Relaxed structures from a DFT study of an adlayer of OH on Co/Si-terminated CoSi(100)

They can include metastable forms and reference structures, such as a clean host or a free molecule. Learned potentials proposed many of the starting structures, and made any amorphous part.

A slab (Co48H6O6Si48), relaxed in rev-vdW-DF2 with the first 48 atoms held:
108
Lattice="12.4992 0 0 -3.1248 9.3744 0 0 0 25" pbc="T T F"
Co 0 2.219 6
Co 6.25 2.219 6
Co 3.125 5.344 6
Co 9.374 5.344 6
Co 0 8.469 6
Co 6.25 8.469 6
Si 0.983 0 6.055
Si 7.232 0 6.055
Si 4.107 3.125 6.055
Si 10.357 3.125 6.055
Si 0.983 6.25 6.055
Si 7.232 6.25 6.055
Si 4.687 0.58 6.874
Si 10.937 0.58 6.874
Co 2.468 1.562 6.929
Co 8.718 1.562 6.929
Si 1.562 3.704 6.874
Si 7.812 3.704 6.874
Co -0.657 4.687 6.929
Co 5.593 4.687 6.929
Si -1.562 6.829 6.874
Si 4.687 6.829 6.874
Co 2.468 7.812 6.929
Co 8.718 7.812 6.929
Co 4.687 2.468 8.21
Co 10.937 2.468 8.21
Co 1.562 5.593 8.21
Co 7.812 5.593 8.21
Co -1.562 8.718 8.21
Co 4.687 8.718 8.21
Si 0.58 1.562 8.264
Si 6.829 1.562 8.264
Si 3.704 4.687 8.264
Si 9.954 4.687 8.264
Si 0.58 7.812 8.264
Si 6.829 7.812 8.264
Co 5.344 0 9.139
Co 11.594 0 9.139
Si 3.125 0.983 9.084
Si 9.374 0.983 9.084
Co 2.219 3.125 9.139
Co 8.469 3.125 9.139
Si 0 4.107 9.084
Si 6.25 4.107 9.084
Co -0.906 6.25 9.139
Co 5.344 6.25 9.139
Si 3.125 7.232 9.084
Si 9.374 7.232 9.084
Co 0.017 2.222 10.418
Co 6.266 2.223 10.418
Co 3.141 5.347 10.418
Co 9.391 5.347 10.418
Co 0.017 8.472 10.418
Co 6.266 8.472 10.418
Si 4.11 3.116 10.486
Si 10.359 3.116 10.486
Si 0.985 6.24 10.486
Si 7.234 6.241 10.486
Si -2.14 9.365 10.486
Si 4.109 9.365 10.486
Si 4.71 0.56 11.31
Si 10.96 0.56 11.31
Co 2.491 1.522 11.346
Co 8.74 1.522 11.346
Si 1.586 3.684 11.31
Si 7.835 3.685 11.31
Co -0.634 4.646 11.346
Co 5.616 4.647 11.346
Si -1.539 6.809 11.31
Si 4.71 6.809 11.31
Co 2.491 7.772 11.346
Co 8.74 7.771 11.346
Co 4.713 2.494 12.585
Co 10.962 2.494 12.585
Co 1.588 5.62 12.585
Co 7.837 5.62 12.584
Co -1.537 8.744 12.585
Co 4.712 8.744 12.585
Si 0.562 1.561 12.754
Si 6.811 1.56 12.754
Si 3.687 4.685 12.754
Si 9.936 4.685 12.754
Si 0.562 7.81 12.754
Si 6.811 7.81 12.754
Co 2.22 3.084 13.419
Co 8.47 3.084 13.419
Co -0.905 6.209 13.419
Co 5.345 6.21 13.419
Co 2.22 9.334 13.419
Co 8.47 9.334 13.419
Si 3.269 0.898 13.557
Si 9.519 0.897 13.557
Si 0.145 4.022 13.557
Si 6.394 4.022 13.557
Si 3.269 7.147 13.557
Si 9.519 7.146 13.557
O 2.636 1.565 15.03
O 8.885 1.565 15.03
O -0.489 4.689 15.029
O 5.76 4.689 15.028
O 2.636 7.815 15.03
O 8.885 7.814 15.03
H 1.81 1.155 15.356
H 8.059 1.156 15.355
H -1.315 4.279 15.355
H 4.934 4.281 15.355
H 1.809 7.406 15.356
H 8.059 7.405 15.355

A slab (Co48H6O6Si48), relaxed in rev-vdW-DF2 with the first 48 atoms held:
108
Lattice="12.4992 0 0 -3.1248 9.3744 0 0 0 25" pbc="T T F"
Co 0 2.219 6
Co 6.25 2.219 6
Co 3.125 5.344 6
Co 9.374 5.344 6
Co 0 8.469 6
Co 6.25 8.469 6
Si 0.983 0 6.055
Si 7.232 0 6.055
Si 4.107 3.125 6.055
Si 10.357 3.125 6.055
Si 0.983 6.25 6.055
Si 7.232 6.25 6.055
Si 4.687 0.58 6.874
Si 10.937 0.58 6.874
Co 2.468 1.562 6.929
Co 8.718 1.562 6.929
Si 1.562 3.704 6.874
Si 7.812 3.704 6.874
Co -0.657 4.687 6.929
Co 5.593 4.687 6.929
Si -1.562 6.829 6.874
Si 4.687 6.829 6.874
Co 2.468 7.812 6.929
Co 8.718 7.812 6.929
Co 4.687 2.468 8.21
Co 10.937 2.468 8.21
Co 1.562 5.593 8.21
Co 7.812 5.593 8.21
Co -1.562 8.718 8.21
Co 4.687 8.718 8.21
Si 0.58 1.562 8.264
Si 6.829 1.562 8.264
Si 3.704 4.687 8.264
Si 9.954 4.687 8.264
Si 0.58 7.812 8.264
Si 6.829 7.812 8.264
Co 5.344 0 9.139
Co 11.594 0 9.139
Si 3.125 0.983 9.084
Si 9.374 0.983 9.084
Co 2.219 3.125 9.139
Co 8.469 3.125 9.139
Si 0 4.107 9.084
Si 6.25 4.107 9.084
Co -0.906 6.25 9.139
Co 5.344 6.25 9.139
Si 3.125 7.232 9.084
Si 9.374 7.232 9.084
Co 0.017 2.223 10.418
Co 6.268 2.222 10.418
Co 3.141 5.349 10.419
Co 9.392 5.347 10.417
Co 0.017 8.473 10.419
Co 6.268 8.471 10.42
Si 4.11 3.117 10.484
Si 10.359 3.116 10.486
Si 0.984 6.243 10.486
Si 7.234 6.243 10.486
Si -2.14 9.366 10.488
Si 4.111 9.365 10.487
Si 4.71 0.561 11.31
Si 10.959 0.561 11.308
Co 2.49 1.524 11.345
Co 8.741 1.521 11.347
Si 1.584 3.688 11.308
Si 7.835 3.684 11.309
Co -0.634 4.648 11.345
Co 5.614 4.649 11.346
Si -1.54 6.812 11.312
Si 4.712 6.811 11.312
Co 2.491 7.774 11.346
Co 8.743 7.769 11.347
Co 4.713 2.496 12.581
Co 10.962 2.498 12.584
Co 1.586 5.624 12.585
Co 7.832 5.616 12.579
Co -1.533 8.749 12.588
Co 4.714 8.74 12.586
Si 3.685 4.689 12.746
Si 0.561 1.567 12.756
Si 6.812 1.558 12.752
Si 9.934 4.686 12.751
Si 0.56 7.81 12.756
Si 6.816 7.806 12.772
Co 2.223 3.092 13.415
Co 8.469 3.084 13.421
Co -0.911 6.21 13.418
Co 5.338 6.21 13.431
Co 2.217 9.337 13.421
Co 8.472 9.334 13.402
Si 3.268 0.904 13.553
Si 9.523 0.893 13.554
Si 0.146 4.028 13.557
Si 6.394 4.019 13.555
Si 9.506 7.142 13.554
Si 3.266 7.152 13.56
O 2.635 1.593 15.024
O 8.889 1.577 15.019
O -0.496 4.67 15.037
O 5.733 4.692 15.011
O 8.812 7.736 15.03
O 2.622 7.819 15.029
H 1.783 1.221 15.323
H -1.329 4.254 15.336
H 4.906 4.277 15.325
H 1.795 7.403 15.343
H 8.071 1.162 15.358
H 9.483 7.97 15.698

A slab (Co48H6O6Si48), relaxed in rev-vdW-DF2 with the first 48 atoms held:
108
Lattice="12.4992 0 0 -3.1248 9.3744 0 0 0 25" pbc="T T F"
Co 0 2.219 6
Co 6.25 2.219 6
Co 3.125 5.344 6
Co 9.374 5.344 6
Co 0 8.469 6
Co 6.25 8.469 6
Si 0.983 0 6.055
Si 7.232 0 6.055
Si 4.107 3.125 6.055
Si 10.357 3.125 6.055
Si 0.983 6.25 6.055
Si 7.232 6.25 6.055
Si 4.687 0.58 6.874
Si 10.937 0.58 6.874
Co 2.468 1.562 6.929
Co 8.718 1.562 6.929
Si 1.562 3.704 6.874
Si 7.812 3.704 6.874
Co -0.657 4.687 6.929
Co 5.593 4.687 6.929
Si -1.562 6.829 6.874
Si 4.687 6.829 6.874
Co 2.468 7.812 6.929
Co 8.718 7.812 6.929
Co 4.687 2.468 8.21
Co 10.937 2.468 8.21
Co 1.562 5.593 8.21
Co 7.812 5.593 8.21
Co -1.562 8.718 8.21
Co 4.687 8.718 8.21
Si 0.58 1.562 8.264
Si 6.829 1.562 8.264
Si 3.704 4.687 8.264
Si 9.954 4.687 8.264
Si 0.58 7.812 8.264
Si 6.829 7.812 8.264
Co 5.344 0 9.139
Co 11.594 0 9.139
Si 3.125 0.983 9.084
Si 9.374 0.983 9.084
Co 2.219 3.125 9.139
Co 8.469 3.125 9.139
Si 0 4.107 9.084
Si 6.25 4.107 9.084
Co -0.906 6.25 9.139
Co 5.344 6.25 9.139
Si 3.125 7.232 9.084
Si 9.374 7.232 9.084
Co 0.017 2.223 10.419
Co 6.266 2.223 10.419
Co 3.141 5.348 10.418
Co 9.391 5.348 10.418
Co 0.017 8.473 10.418
Co 6.266 8.472 10.418
Si 4.11 3.116 10.486
Si 10.359 3.116 10.486
Si 0.985 6.241 10.486
Si 7.234 6.241 10.486
Si -2.14 9.366 10.487
Si 4.11 9.366 10.487
Si 4.71 0.561 11.31
Si 10.96 0.561 11.31
Co 2.491 1.522 11.347
Co 8.741 1.522 11.347
Si 1.585 3.686 11.31
Si 7.835 3.685 11.31
Co -0.634 4.647 11.346
Co 5.615 4.647 11.346
Si -1.539 6.81 11.31
Si 4.71 6.81 11.31
Co 2.491 7.771 11.346
Co 8.74 7.771 11.347
Co 4.712 2.496 12.584
Co 10.962 2.496 12.585
Co 1.587 5.621 12.584
Co 7.837 5.62 12.584
Co -1.537 8.745 12.585
Co 4.712 8.745 12.584
Si 0.562 1.562 12.756
Si 6.811 1.562 12.756
Si 3.686 4.686 12.754
Si 9.936 4.687 12.755
Si 0.562 7.811 12.754
Si 6.811 7.811 12.755
Co 2.22 3.085 13.418
Co 8.47 3.086 13.419
Co -0.904 6.21 13.418
Co 5.345 6.21 13.418
Co 2.22 9.335 13.419
Co 8.47 9.334 13.417
Si 3.269 0.899 13.558
Si 9.519 0.898 13.557
Si 0.144 4.023 13.557
Si 6.394 4.023 13.557
Si 3.269 7.148 13.557
Si 9.519 7.148 13.558
O 2.634 1.567 15.029
O 8.884 1.565 15.029
O -0.492 4.693 15.027
O 5.757 4.692 15.028
O 2.632 7.816 15.028
O 8.883 7.808 15.031
H 1.805 1.159 15.349
H 8.055 1.156 15.348
H -1.322 4.285 15.346
H 4.928 4.283 15.347
H 1.803 7.408 15.346
H 8.055 7.396 15.349

A slab (Co48H6O6Si48), relaxed in rev-vdW-DF2 with the first 48 atoms held:
108
Lattice="12.4992 0 0 -3.1248 9.3744 0 0 0 25" pbc="T T F"
Co 0 2.219 6
Co 6.25 2.219 6
Co 3.125 5.344 6
Co 9.374 5.344 6
Co 0 8.469 6
Co 6.25 8.469 6
Si 0.983 0 6.055
Si 7.232 0 6.055
Si 4.107 3.125 6.055
Si 10.357 3.125 6.055
Si 0.983 6.25 6.055
Si 7.232 6.25 6.055
Si 4.687 0.58 6.874
Si 10.937 0.58 6.874
Co 2.468 1.562 6.929
Co 8.718 1.562 6.929
Si 1.562 3.704 6.874
Si 7.812 3.704 6.874
Co -0.657 4.687 6.929
Co 5.593 4.687 6.929
Si -1.562 6.829 6.874
Si 4.687 6.829 6.874
Co 2.468 7.812 6.929
Co 8.718 7.812 6.929
Co 4.687 2.468 8.21
Co 10.937 2.468 8.21
Co 1.562 5.593 8.21
Co 7.812 5.593 8.21
Co -1.562 8.718 8.21
Co 4.687 8.718 8.21
Si 0.58 1.562 8.264
Si 6.829 1.562 8.264
Si 3.704 4.687 8.264
Si 9.954 4.687 8.264
Si 0.58 7.812 8.264
Si 6.829 7.812 8.264
Co 5.344 0 9.139
Co 11.594 0 9.139
Si 3.125 0.983 9.084
Si 9.374 0.983 9.084
Co 2.219 3.125 9.139
Co 8.469 3.125 9.139
Si 0 4.107 9.084
Si 6.25 4.107 9.084
Co -0.906 6.25 9.139
Co 5.344 6.25 9.139
Si 3.125 7.232 9.084
Si 9.374 7.232 9.084
Co 0.018 2.223 10.419
Co 6.267 2.224 10.413
Co 3.144 5.347 10.418
Co 9.389 5.349 10.421
Co 0.016 8.47 10.418
Co 6.267 8.473 10.42
Si 4.108 3.121 10.483
Si 10.359 3.117 10.488
Si 0.986 6.237 10.488
Si 7.234 6.239 10.494
Si -2.14 9.366 10.487
Si 4.109 9.37 10.486
Si 4.708 0.557 11.306
Si 10.963 0.562 11.312
Co 2.487 1.521 11.344
Co 8.74 1.522 11.343
Si 1.589 3.687 11.308
Si 7.828 3.688 11.316
Co -0.634 4.647 11.347
Co 5.616 4.639 11.345
Si -1.538 6.812 11.312
Si 4.707 6.815 11.296
Co 2.491 7.768 11.344
Co 8.741 7.774 11.349
Co 4.707 2.484 12.561
Co 10.966 2.492 12.585
Co 1.594 5.614 12.586
Co 7.836 5.622 12.601
Co -1.538 8.75 12.587
Co 4.713 8.758 12.582
Si 0.567 1.558 12.772
Si 6.805 1.581 12.757
Si 3.704 4.682 12.8
Si 9.937 4.685 12.755
Si 0.563 7.806 12.756
Si 6.813 7.826 12.758
Co 2.217 3.086 13.411
Co 8.479 3.085 13.406
Co -0.905 6.209 13.421
Co 5.356 6.209 13.357
Co 2.22 9.335 13.411
Co 8.469 9.338 13.432
Si 3.277 7.144 13.537
Si 3.261 0.889 13.55
Si 9.519 0.91 13.562
Si 0.146 4.022 13.556
Si 6.381 4.031 13.601
Si 9.519 7.147 13.557
O 8.867 1.546 15.041
O 2.62 1.593 15.008
O -0.489 4.695 15.025
O 2.659 7.799 15.019
O 8.866 7.841 15.013
O 5.77 4.234 15.188
H 8.029 1.125 15.322
H 1.836 7.379 15.342
H 8.021 7.451 15.312
H -1.309 4.273 15.352
H 3.331 1.932 15.587
H 6.476 4.404 15.84

A slab (Co48H8O8Si48), relaxed in rev-vdW-DF2 with the first 48 atoms held:
112
Lattice="12.4992 0 0 -3.1248 9.3744 0 0 0 25" pbc="T T F"
Co 0 2.219 6
Co 6.25 2.219 6
Co 3.125 5.344 6
Co 9.374 5.344 6
Co 0 8.469 6
Co 6.25 8.469 6
Si 0.983 0 6.055
Si 7.232 0 6.055
Si 4.107 3.125 6.055
Si 10.357 3.125 6.055
Si 0.983 6.25 6.055
Si 7.232 6.25 6.055
Si 4.687 0.58 6.874
Si 10.937 0.58 6.874
Co 2.468 1.562 6.929
Co 8.718 1.562 6.929
Si 1.562 3.704 6.874
Si 7.812 3.704 6.874
Co -0.657 4.687 6.929
Co 5.593 4.687 6.929
Si -1.562 6.829 6.874
Si 4.687 6.829 6.874
Co 2.468 7.812 6.929
Co 8.718 7.812 6.929
Co 4.687 2.468 8.21
Co 10.937 2.468 8.21
Co 1.562 5.593 8.21
Co 7.812 5.593 8.21
Co -1.562 8.718 8.21
Co 4.687 8.718 8.21
Si 0.58 1.562 8.264
Si 6.829 1.562 8.264
Si 3.704 4.687 8.264
Si 9.954 4.687 8.264
Si 0.58 7.812 8.264
Si 6.829 7.812 8.264
Co 5.344 0 9.139
Co 11.594 0 9.139
Si 3.125 0.983 9.084
Si 9.374 0.983 9.084
Co 2.219 3.125 9.139
Co 8.469 3.125 9.139
Si 0 4.107 9.084
Si 6.25 4.107 9.084
Co -0.906 6.25 9.139
Co 5.344 6.25 9.139
Si 3.125 7.232 9.084
Si 9.374 7.232 9.084
Co 0.005 2.22 10.423
Co 6.276 2.23 10.405
Co 3.14 5.334 10.418
Co 9.397 5.367 10.42
Co 0.018 8.473 10.409
Co 6.272 8.48 10.417
Si 0.976 0.002 10.488
Si 7.232 0.011 10.469
Si 4.113 3.113 10.494
Si 10.353 3.106 10.495
Si 0.985 6.222 10.5
Si 7.239 6.261 10.503
Si 4.732 0.559 11.301
Co 2.507 1.509 11.336
Co 8.722 1.543 11.318
Si 1.588 3.69 11.309
Si 7.827 3.696 11.312
Co -0.623 4.63 11.323
Co 5.621 4.635 11.332
Si -1.528 6.831 11.274
Si 4.7 6.781 11.272
Co 2.457 7.75 11.335
Si 10.884 0.547 11.418
Co 8.729 7.827 11.403
Co 4.673 8.652 12.489
Co 4.758 2.477 12.57
Co 10.954 2.451 12.593
Co 1.601 5.601 12.621
Co 7.849 5.627 12.588
Co -1.517 8.75 12.581
Si 0.593 1.601 12.706
Si 6.9 1.566 12.827
Si 3.738 4.669 12.844
Si 9.99 4.699 12.752
Si 0.587 7.828 12.8
Si 6.819 7.878 12.79
Co -0.877 6.206 13.321
Co 5.379 6.203 13.333
Co 2.235 3.079 13.388
Co 8.53 3.136 13.392
Co 2.257 9.33 13.38
Si 3.293 0.895 13.543
Si 3.266 7.114 13.533
Si 9.531 7.092 13.499
Co 11.705 0.035 13.627
Si 0.113 4.036 13.622
Si 6.397 4.055 13.628
Si 9.735 1.641 14.616
H 5.129 9.333 14.581
O 2.653 1.581 15.01
O 2.654 7.755 15.026
O 8.971 7.818 14.965
O 8.821 0.407 15.248
O 11.236 1.14 15.293
O -0.396 3.874 15.281
O 6.004 3.982 15.274
H 8.115 7.503 15.319
H 11.847 1.909 15.394
O 9.175 2.99 15.534
H 3.375 1.906 15.585
H 9.87 3.674 15.632
H 3.354 8.037 15.648
H 6.775 3.729 15.822
H 0.243 4.267 15.906

A slab (Co48H8O8Si48), relaxed in rev-vdW-DF2 with the first 48 atoms held:
112
Lattice="12.4992 0 0 -3.1248 9.3744 0 0 0 25" pbc="T T F"
Co 0 2.219 6
Co 6.25 2.219 6
Co 3.125 5.344 6
Co 9.374 5.344 6
Co 0 8.469 6
Co 6.25 8.469 6
Si 0.983 0 6.055
Si 7.232 0 6.055
Si 4.107 3.125 6.055
Si 10.357 3.125 6.055
Si 0.983 6.25 6.055
Si 7.232 6.25 6.055
Si 4.687 0.58 6.874
Si 10.937 0.58 6.874
Co 2.468 1.562 6.929
Co 8.718 1.562 6.929
Si 1.562 3.704 6.874
Si 7.812 3.704 6.874
Co -0.657 4.687 6.929
Co 5.593 4.687 6.929
Si -1.562 6.829 6.874
Si 4.687 6.829 6.874
Co 2.468 7.812 6.929
Co 8.718 7.812 6.929
Co 4.687 2.468 8.21
Co 10.937 2.468 8.21
Co 1.562 5.593 8.21
Co 7.812 5.593 8.21
Co -1.562 8.718 8.21
Co 4.687 8.718 8.21
Si 0.58 1.562 8.264
Si 6.829 1.562 8.264
Si 3.704 4.687 8.264
Si 9.954 4.687 8.264
Si 0.58 7.812 8.264
Si 6.829 7.812 8.264
Co 5.344 0 9.139
Co 11.594 0 9.139
Si 3.125 0.983 9.084
Si 9.374 0.983 9.084
Co 2.219 3.125 9.139
Co 8.469 3.125 9.139
Si 0 4.107 9.084
Si 6.25 4.107 9.084
Co -0.906 6.25 9.139
Co 5.344 6.25 9.139
Si 3.125 7.232 9.084
Si 9.374 7.232 9.084
Co 0.008 2.218 10.428
Co 6.273 2.228 10.405
Co 3.145 5.334 10.417
Co 9.396 5.368 10.415
Co 0.015 8.471 10.412
Co 6.269 8.478 10.417
Si 0.977 0.001 10.49
Si 7.231 0.01 10.474
Si 4.113 3.112 10.494
Si 10.356 3.101 10.495
Si 0.988 6.221 10.49
Si 7.238 6.262 10.497
Si 4.729 0.559 11.305
Co 2.506 1.514 11.339
Co 8.724 1.543 11.313
Si 1.596 3.683 11.311
Si 7.821 3.692 11.308
Co -0.618 4.628 11.336
Co 5.619 4.634 11.332
Si -1.52 6.83 11.286
Si 4.701 6.786 11.272
Co 2.456 7.755 11.334
Si 10.883 0.548 11.408
Co 8.734 7.826 11.399
Co 4.67 8.663 12.502
Co 10.961 2.441 12.607
Co 4.755 2.474 12.574
Co 1.606 5.599 12.604
Co 7.841 5.627 12.578
Co -1.526 8.761 12.594
Si 0.597 1.575 12.727
Si 9.969 4.71 12.697
Si 6.9 1.569 12.823
Si 3.733 4.661 12.845
Si 0.571 7.82 12.769
Si 6.81 7.873 12.772
Co 5.377 6.2 13.33
Co 2.213 3.078 13.417
Co 8.534 3.146 13.387
Co -0.884 6.2 13.354
Co 2.251 9.338 13.399
Si 3.286 0.895 13.55
Si 3.272 7.111 13.515
Si 9.536 7.09 13.5
Si 0.116 4.008 13.577
Si 6.401 4.054 13.626
Co 8.556 9.37 13.613
Si 9.82 1.676 14.602
H 8.058 0.224 14.874
O 2.678 1.597 15.025
O 8.86 7.747 14.969
O 2.696 7.829 14.993
O -0.598 4.458 15.108
H 7.992 7.337 15.176
O 8.908 0.462 15.292
O 11.323 1.105 15.261
O 5.991 4.003 15.271
H 1.86 7.457 15.336
O 9.327 3.046 15.516
H 10.036 3.729 15.53
H 3.415 1.942 15.568
H 6.764 3.808 15.837
H 0.067 4.628 15.802
H 11.212 0.482 16.008

A slab (Co48H8O8Si48), relaxed in rev-vdW-DF2 with the first 48 atoms held:
112
Lattice="12.4992 0 0 -3.1248 9.3744 0 0 0 25" pbc="T T F"
Co 0 2.219 6
Co 6.25 2.219 6
Co 3.125 5.344 6
Co 9.374 5.344 6
Co 0 8.469 6
Co 6.25 8.469 6
Si 0.983 0 6.055
Si 7.232 0 6.055
Si 4.107 3.125 6.055
Si 10.357 3.125 6.055
Si 0.983 6.25 6.055
Si 7.232 6.25 6.055
Si 4.687 0.58 6.874
Si 10.937 0.58 6.874
Co 2.468 1.562 6.929
Co 8.718 1.562 6.929
Si 1.562 3.704 6.874
Si 7.812 3.704 6.874
Co -0.657 4.687 6.929
Co 5.593 4.687 6.929
Si -1.562 6.829 6.874
Si 4.687 6.829 6.874
Co 2.468 7.812 6.929
Co 8.718 7.812 6.929
Co 4.687 2.468 8.21
Co 10.937 2.468 8.21
Co 1.562 5.593 8.21
Co 7.812 5.593 8.21
Co -1.562 8.718 8.21
Co 4.687 8.718 8.21
Si 0.58 1.562 8.264
Si 6.829 1.562 8.264
Si 3.704 4.687 8.264
Si 9.954 4.687 8.264
Si 0.58 7.812 8.264
Si 6.829 7.812 8.264
Co 5.344 0 9.139
Co 11.594 0 9.139
Si 3.125 0.983 9.084
Si 9.374 0.983 9.084
Co 2.219 3.125 9.139
Co 8.469 3.125 9.139
Si 0 4.107 9.084
Si 6.25 4.107 9.084
Co -0.906 6.25 9.139
Co 5.344 6.25 9.139
Si 3.125 7.232 9.084
Si 9.374 7.232 9.084
Co -0.007 2.206 10.418
Co 6.259 2.222 10.412
Co 3.145 5.332 10.411
Co 9.397 5.366 10.427
Co 0.012 8.472 10.413
Co 6.278 8.475 10.422
Si 7.23 0.017 10.461
Si 4.108 3.092 10.49
Si 10.349 3.095 10.502
Si 0.991 6.247 10.472
Si 7.244 6.253 10.508
Si -2.145 9.367 10.515
Co 2.481 1.539 11.295
Co 8.731 1.536 11.303
Si 1.577 3.689 11.296
Si 7.821 3.689 11.308
Co -0.634 4.644 11.275
Co 5.616 4.625 11.328
Si -1.52 6.825 11.284
Si 4.707 6.79 11.272
Co 2.485 7.78 11.287
Si 4.646 0.524 11.398
Si 10.893 0.554 11.42
Co 8.738 7.821 11.425
Co 4.719 8.679 12.491
Co 4.731 2.429 12.592
Co 10.965 2.459 12.64
Co 1.613 5.629 12.575
Co 7.833 5.608 12.61
Co -1.512 8.667 12.635
Si 0.641 1.568 12.692
Si 6.895 1.546 12.78
Si 3.734 4.674 12.765
Si 9.991 4.68 12.771
Si 0.664 7.776 12.794
Si 6.83 7.844 12.776
Co 5.36 6.191 13.342
Co 8.499 3.129 13.391
Co 2.191 3.156 13.415
Si 0.086 4.07 13.433
Co -0.867 6.169 13.357
Si 3.262 7.15 13.442
Si 9.519 7.046 13.524
Co 2.347 9.223 13.467
Co 11.685 0.031 13.604
Si 6.344 3.989 13.623
Si 3.643 1.441 14.338
O 2.39 0.258 14.465
Si 9.804 1.684 14.617
H 8.219 0.063 14.69
O 8.977 7.846 14.965
H -0.594 8.982 15.183
O 8.926 0.432 15.262
O 4.794 0.536 15.3
O 11.299 1.149 15.319
H -0.496 1.828 15.328
O 5.89 3.896 15.283
H 8.122 7.566 15.349
O 3.018 2.614 15.425
O 9.19 3.008 15.548
H 3.682 3.306 15.627
H 9.768 3.794 15.566
H 5.498 1.086 15.695
H 6.663 3.932 15.879

A slab (Co48H8O8Si48), relaxed in rev-vdW-DF2 with the first 48 atoms held:
112
Lattice="12.4992 0 0 -3.1248 9.3744 0 0 0 25" pbc="T T F"
Co 0 2.219 6
Co 6.25 2.219 6
Co 3.125 5.344 6
Co 9.374 5.344 6
Co 0 8.469 6
Co 6.25 8.469 6
Si 0.983 0 6.055
Si 7.232 0 6.055
Si 4.107 3.125 6.055
Si 10.357 3.125 6.055
Si 0.983 6.25 6.055
Si 7.232 6.25 6.055
Si 4.687 0.58 6.874
Si 10.937 0.58 6.874
Co 2.468 1.562 6.929
Co 8.718 1.562 6.929
Si 1.562 3.704 6.874
Si 7.812 3.704 6.874
Co -0.657 4.687 6.929
Co 5.593 4.687 6.929
Si -1.562 6.829 6.874
Si 4.687 6.829 6.874
Co 2.468 7.812 6.929
Co 8.718 7.812 6.929
Co 4.687 2.468 8.21
Co 10.937 2.468 8.21
Co 1.562 5.593 8.21
Co 7.812 5.593 8.21
Co -1.562 8.718 8.21
Co 4.687 8.718 8.21
Si 0.58 1.562 8.264
Si 6.829 1.562 8.264
Si 3.704 4.687 8.264
Si 9.954 4.687 8.264
Si 0.58 7.812 8.264
Si 6.829 7.812 8.264
Co 5.344 0 9.139
Co 11.594 0 9.139
Si 3.125 0.983 9.084
Si 9.374 0.983 9.084
Co 2.219 3.125 9.139
Co 8.469 3.125 9.139
Si 0 4.107 9.084
Si 6.25 4.107 9.084
Co -0.906 6.25 9.139
Co 5.344 6.25 9.139
Si 3.125 7.232 9.084
Si 9.374 7.232 9.084
Co 0.007 2.223 10.418
Co 6.259 2.219 10.397
Co 3.147 5.347 10.419
Co 9.392 5.35 10.411
Co 0.005 8.457 10.426
Co 6.259 8.466 10.418
Si 0.984 0 10.499
Si 4.104 3.109 10.473
Si 10.353 3.096 10.49
Si 0.992 6.24 10.493
Si 7.235 6.248 10.492
Si 4.106 9.367 10.513
Si 4.653 0.539 11.347
Co 2.483 1.534 11.299
Co 8.724 1.535 11.287
Si 1.595 3.687 11.305
Si 7.821 3.684 11.293
Co -0.632 4.63 11.341
Co 5.614 4.626 11.316
Si -1.536 6.804 11.312
Si 4.721 6.821 11.286
Co 2.513 7.777 11.346
Co 8.753 7.793 11.322
Si 10.878 0.529 11.396
Co 4.732 2.47 12.538
Co 10.974 2.444 12.602
Co 1.59 5.618 12.599
Co 7.822 5.605 12.587
Co -1.534 8.69 12.618
Co 4.729 8.707 12.629
Si 0.613 1.558 12.728
Si 6.852 1.596 12.725
Si 9.946 4.694 12.711
Si 0.604 7.787 12.728
Si 3.715 4.677 12.786
Si 6.899 7.767 12.815
Co 5.356 6.182 13.321
Co 5.347 0.013 13.448
Co 2.246 3.08 13.39
Co 8.49 3.126 13.367
Co -0.934 6.181 13.417
Si 0.131 3.969 13.535
Si 3.264 7.123 13.528
Si 9.45 7.134 13.493
Co 8.546 9.249 13.471
Si 6.366 4.025 13.602
Si 3.549 1.246 14.137
Si 9.908 1.44 14.355
O 2.366 0.081 14.623
O 8.699 0.217 14.579
O -0.581 4.533 15.037
O 2.686 7.926 14.978
H 1.621 0.461 15.136
H 7.909 0.528 15.064
O 5.799 3.974 15.228
O 11.159 0.625 15.291
H 1.843 7.592 15.343
O 3.309 2.344 15.432
O 9.244 2.608 15.446
H 4.06 2.981 15.499
H 9.878 3.335 15.614
H 0.103 4.791 15.685
H 6.522 3.88 15.876
H 7.663 9.325 15.892
